Relaxed point defects in HfNb2Mo (Immm)

Each is one defect in a periodic cell, named by the atoms that it adds and removes. Nearby atoms may have rearranged, and its site needn't be the most stable one. Unless it was free, the lattice is the bulk crystal's, which may come from another functional.

One Hf vacancy (Hf11Mo12Nb24), relaxed in r2SCAN:
47
Lattice="0 -9.4329 0 -9.8788 0 0 0 4.7164 -9.3937" pbc="T T T"
Nb -3.272 2.313 -7.258
Nb -0.078 2.388 -7.318
Nb -3.288 -2.402 -7.23
Nb -9.842 -2.335 -7.203
Nb -6.568 -2.346 -7.222
Nb -6.596 2.375 -7.197
Nb -8.244 -4.687 -6.953
Nb -4.905 -4.746 -6.896
Nb -1.584 -4.68 -6.95
Nb -8.251 0.037 -6.89
Nb -4.932 -0.005 -6.895
Nb -1.652 -0.079 -6.846
Hf -8.23 -7.052 -4.714
Mo -9.867 -4.714 -4.733
Mo -6.587 -4.707 -4.706
Mo -3.292 -4.733 -4.707
Hf -4.931 -2.372 -4.693
Hf -1.646 -2.372 -4.65
Hf -8.23 -2.335 -4.679
Mo -9.867 0.003 -4.66
Mo -6.587 0.009 -4.687
Mo -3.292 -0.016 -4.685
Hf -4.931 2.344 -4.699
Hf -1.646 2.344 -4.742
Nb -1.652 -4.795 -2.547
Nb -8.251 -4.68 -2.503
Nb -4.932 -4.722 -2.497
Nb -4.905 -0.029 -2.497
Nb -8.244 0.03 -2.44
Nb -1.584 0.037 -2.443
Nb -9.842 -7.051 -2.19
Nb -6.568 -7.062 -2.171
Nb -3.288 -7.118 -2.162
Nb -6.596 -2.342 -2.195
Nb -3.272 -2.404 -2.135
Nb -0.078 -2.328 -2.074
Mo -9.801 -9.394 0.001
Hf -6.545 -9.421 0.001
Mo -8.25 -7.099 0.001
Mo -4.904 -7.088 0.001
Mo -1.59 -7.128 0.001
Hf -6.601 -4.708 0.001
Hf -3.259 -4.697 0.001
Hf -0.039 -4.662 0.001
Mo -4.971 -2.372 0.001
Mo -8.279 -2.265 0.001
Hf -3.165 -0.131 0.001

One interstitial H atom (HHf8Mo8Nb16), relaxed in r2SCAN with the lattice free:
33
Lattice="0 9.4582 -0.0049 6.5952 14.1872 -0.0074 0 -4.7241 -9.3944" pbc="T T T"
H 0.003 5.266 -7.545
Nb 0.003 -2.302 -7.201
Nb 0.003 2.349 -7.212
Nb 3.301 7.088 -7.222
Nb 3.3 11.817 -7.225
Nb 1.709 4.703 -6.875
Nb 4.892 9.432 -6.877
Nb 1.646 9.47 -6.901
Nb 4.955 14.199 -6.903
Mo 0.003 -0.001 -4.703
Hf 1.652 2.365 -4.698
Mo 0.003 4.724 -4.666
Hf 1.65 7.092 -4.703
Mo 3.298 9.454 -4.696
Hf 4.951 11.821 -4.705
Mo 3.303 14.184 -4.699
Hf 4.949 16.552 -4.705
Nb 1.652 4.728 -2.516
Nb 1.647 9.457 -2.536
Nb 4.949 9.457 -2.519
Nb 4.954 14.186 -2.538
Nb 0.003 2.368 -2.19
Nb 0.003 7.087 -2.199
Nb 3.297 7.094 -2.191
Nb 3.304 11.823 -2.194
Hf 0.003 -0.004 -0.058
Hf 0.003 4.734 -0.009
Mo 1.649 7.095 -0.02
Hf 3.302 9.457 -0.017
Mo 1.658 11.83 -0.029
Mo 4.952 11.824 -0.022
Hf 3.299 14.186 -0.02
Mo 4.943 16.559 -0.032
